Relaxed structures from a DFT study of a free-standing (001) film of 6 cation layers cut from β (C2/m) Ga2O3; indexed on a 12.2 × 3.0 × 5.8 Å cell, 2×1 cell, with 1 × (O added as a peroxide) on each face per 37 Å² cell

They can include metastable forms, forms that only their symmetry keeps from distorting, and reference structures, such as a clean host or a free molecule. Many lattices were held, and may come from another functional. Learned potentials proposed many of the starting structures, and made any amorphous part.

A film (24 Ga and 38 O atoms), relaxed in r2SCAN+rVV10:
62
Lattice="6.0842 0 0 1.521 6.1232 0 0 0 30.4" pbc="T T F"
O 6.092 1.926 6.996
O 6.121 3.368 7.303
O 3.121 3.379 7.397
O 4.569 6.038 7.758
Ga 1.429 0.812 7.929
Ga 4.633 0.867 7.921
O 1.493 5.769 7.984
Ga 1.64 3.887 8.4
Ga 4.536 3.943 8.438
O 1.522 2.062 9.295
O 4.583 2.06 9.32
O 6.05 4.2 9.802
O 3.059 4.193 9.907
Ga 3.053 2.3 10.633
Ga 6.083 2.304 10.626
O 3.041 0.369 10.892
O 6.083 0.367 10.911
Ga 3.041 5.503 11.225
Ga 6.081 5.483 11.177
O 1.518 2.696 11.777
O 4.57 2.693 11.792
O 3.042 5.039 12.999
O 6.084 5.046 12.973
Ga 1.52 2.202 13.549
Ga 4.564 2.196 13.556
O 3.039 1.196 13.816
O 6.087 1.196 13.822
Ga 1.518 5.41 14.14
Ga 4.567 5.406 14.141
O 1.52 3.531 14.861
O 4.566 3.531 14.857
O 3.041 5.588 15.543
O 6.087 5.589 15.54
Ga 3.04 3.713 16.26
Ga 6.089 3.709 16.26
O 3.047 1.8 16.584
O 6.084 1.8 16.578
Ga 1.522 0.8 16.844
Ga 4.567 0.794 16.851
O 1.522 4.071 17.428
O 4.565 4.078 17.401
O 1.516 0.3 18.607
O 4.569 0.297 18.622
Ga 1.525 3.629 19.223
Ga 4.565 3.612 19.174
O 3.045 2.622 19.508
O 6.086 2.624 19.488
Ga 3.032 0.692 19.766
Ga 6.087 0.686 19.774
O 4.547 4.922 20.492
O 1.556 4.913 20.598
O 1.501 0.931 21.081
O 4.562 0.928 21.105
Ga 3.067 5.171 21.963
Ga 5.962 5.226 21.999
O 6.109 3.344 22.416
Ga 1.448 2.123 22.48
Ga 4.652 2.179 22.47
O 3.033 3.075 22.643
O 4.482 5.734 23.003
O 1.482 5.745 23.096
O 6.073 1.064 23.404

A film (24 Ga and 38 O atoms), relaxed in r2SCAN+rVV10:
62
Lattice="6.0842 0 0 1.521 6.1232 0 0 0 30.4" pbc="T T F"
O 5.917 1.877 7.013
O 6.085 3.326 7.279
O 3.271 3.1 7.415
Ga 4.142 1.351 7.733
O 4.403 6.071 7.762
O 7.448 5.576 7.871
Ga 1.136 0.675 8.016
Ga 1.654 3.793 8.328
Ga 4.593 4.082 8.476
O 1.485 2.042 9.244
O 4.567 2.024 9.391
O 3.061 4.192 9.82
O 6.021 4.18 9.831
Ga 3.065 2.273 10.632
Ga 6.067 2.304 10.622
O 3.024 0.35 10.893
O 6.11 0.356 10.888
Ga 6.092 5.504 11.149
Ga 3.042 5.462 11.206
O 1.53 2.697 11.745
O 4.563 2.694 11.81
O 6.094 5.053 12.949
O 3.045 5.011 12.981
Ga 1.529 2.199 13.522
Ga 4.569 2.178 13.562
O 3.038 1.183 13.805
O 6.101 1.186 13.799
Ga 1.523 5.4 14.123
Ga 4.573 5.392 14.118
O 1.523 3.521 14.841
O 4.573 3.523 14.849
O 3.045 5.577 15.524
O 6.093 5.581 15.522
Ga 3.044 3.707 16.245
Ga 6.093 3.702 16.245
O 3.051 1.793 16.568
O 6.086 1.792 16.559
Ga 1.525 0.792 16.823
Ga 4.57 0.786 16.835
O 1.526 4.063 17.412
O 4.568 4.072 17.387
O 1.518 0.293 18.588
O 4.571 0.289 18.604
Ga 1.527 3.621 19.207
Ga 4.567 3.603 19.159
O 3.047 2.614 19.491
O 6.088 2.615 19.47
Ga 3.034 0.684 19.746
Ga 6.09 0.678 19.755
O 4.549 4.915 20.475
O 1.558 4.906 20.58
O 1.503 0.923 21.063
O 4.563 0.921 21.086
Ga 3.068 5.164 21.947
Ga 5.964 5.218 21.979
O 6.111 3.336 22.397
Ga 1.45 2.114 22.464
Ga 4.653 2.171 22.451
O 3.034 3.067 22.626
O 4.485 5.727 22.986
O 1.484 5.738 23.079
O 6.074 1.056 23.387
